Relaxed structures: In0.4375Ga0.5625As/In0.5Al0.25Ga0.25As on In0.5Al0.5As(001)

Each layer is strained to the substrate's lattice, and an alloy is one quasirandom cell.

Bulk In0.5Al0.25Ga0.25As, strained in its (001) plane (4 Al, 16 As, 4 Ga and 8 In atoms), relaxed in r2SCAN+rVV10:
32
Lattice="8.3099 0 0 0 8.3099 0 0 0 11.7201" pbc="T T T"
Ga 4.194 4.189 0.674
In 8.274 4.19 0.676
In 4.193 8.272 0.683
In 8.268 8.269 0.68
As 2.186 4.156 2.077
As 2.075 0.003 2.198
As 6.125 4.265 2.196
As 6.231 8.2 2.319
In 2.12 2.12 3.714
In 6.195 2.116 3.716
In 2.118 6.193 3.714
Al 6.197 6.194 3.717
As 8.206 6.121 5.127
As 0.003 2.183 5.239
As 4.266 6.234 5.243
As 4.157 2.077 5.354
Ga 4.185 4.186 6.647
Ga 8.276 4.186 6.636
In 8.274 8.275 6.646
Al 4.186 8.281 6.656
As 2.074 4.262 7.956
As 6.231 4.163 8.061
As 2.183 8.202 8.059
As 6.12 0.003 8.166
In 2.109 2.111 9.469
Ga 6.197 2.116 9.477
Al 2.109 6.199 9.465
Al 6.204 6.207 9.474
As 0.002 6.229 10.757
As 8.202 2.074 10.873
As 4.158 6.124 10.869
As 4.261 2.178 10.985

A superlattice of the two layers (5 Al, 48 As, 19 Ga and 24 In atoms), relaxed in r2SCAN:
96
Lattice="8.3099 0 0 0 8.3099 0 0 0 34.9963" pbc="T T T"
Ga 4.192 4.185 0.805
In 8.276 4.19 0.819
Ga 4.193 8.271 0.836
In 8.278 8.266 0.777
As 2.187 4.257 2.202
As 2.161 8.204 2.221
As 6.123 4.153 2.311
As 6.154 8.308 2.329
In 2.123 2.088 3.669
Ga 6.177 2.09 3.684
Ga 2.132 6.217 3.655
Ga 6.184 6.217 3.669
As 0.003 6.148 4.953
As 8.202 2.171 5.062
As 4.158 6.233 5.085
As 4.257 2.071 5.194
Ga 4.182 4.187 6.482
Ga 8.268 4.197 6.459
Ga 4.191 8.273 6.491
In 8.275 8.279 6.484
As 2.078 4.157 7.774
As 2.186 0.002 7.865
As 6.215 4.262 7.891
As 6.123 8.208 7.981
In 2.146 2.103 9.395
In 6.178 2.101 9.4
In 2.134 6.21 9.391
Ga 6.176 6.215 9.394
As 8.205 6.237 10.747
As 0.008 2.068 10.864
As 4.262 6.21 10.95
As 4.161 2.09 11.068
In 8.275 4.191 12.347
Ga 4.195 4.186 12.383
Ga 4.194 8.271 12.365
In 8.275 8.269 12.374
As 2.169 4.259 13.757
As 2.189 8.203 13.779
As 6.144 4.152 13.869
As 6.122 8.309 13.89
In 2.129 2.089 15.227
Ga 6.171 2.09 15.242
Ga 2.137 6.218 15.212
Ga 6.181 6.217 15.226
As 0.004 6.235 16.49
As 8.202 2.071 16.602
As 4.159 6.151 16.649
As 4.257 2.164 16.761
Ga 4.194 4.194 18.137
In 8.275 4.191 18.125
In 8.266 8.27 18.132
In 4.19 8.276 18.187
As 2.183 4.16 19.53
As 6.129 4.268 19.649
As 2.059 0.006 19.665
As 6.244 8.202 19.787
In 2.116 2.126 21.166
In 6.199 2.12 21.166
In 2.113 6.195 21.167
Al 6.199 6.194 21.17
As 8.205 6.119 22.573
As 0.002 2.186 22.686
As 4.265 6.236 22.686
As 4.157 2.078 22.796
Ga 4.184 4.187 24.084
Ga 8.274 4.187 24.074
Al 4.184 8.283 24.093
In 8.273 8.276 24.081
As 2.072 4.263 25.385
As 6.231 4.164 25.49
As 2.181 8.202 25.491
As 6.121 0.003 25.597
In 2.105 2.114 26.892
Ga 6.2 2.12 26.898
Al 2.105 6.198 26.886
Al 6.207 6.206 26.895
As 0 6.223 28.179
As 8.2 2.079 28.297
As 4.157 6.115 28.273
As 4.26 2.188 28.391
Ga 4.195 4.191 29.806
In 8.274 4.189 29.826
In 4.19 8.271 29.776
In 8.264 8.268 29.811
As 2.194 4.155 31.217
As 2.092 0.002 31.295
As 6.116 4.264 31.338
As 6.205 8.2 31.418
In 2.15 2.098 32.829
In 6.173 2.096 32.831
In 2.143 6.213 32.827
Al 6.175 6.215 32.831
As 8.207 6.207 34.174
As 0.008 2.091 34.293
As 4.268 6.234 34.393
As 4.161 2.069 34.508
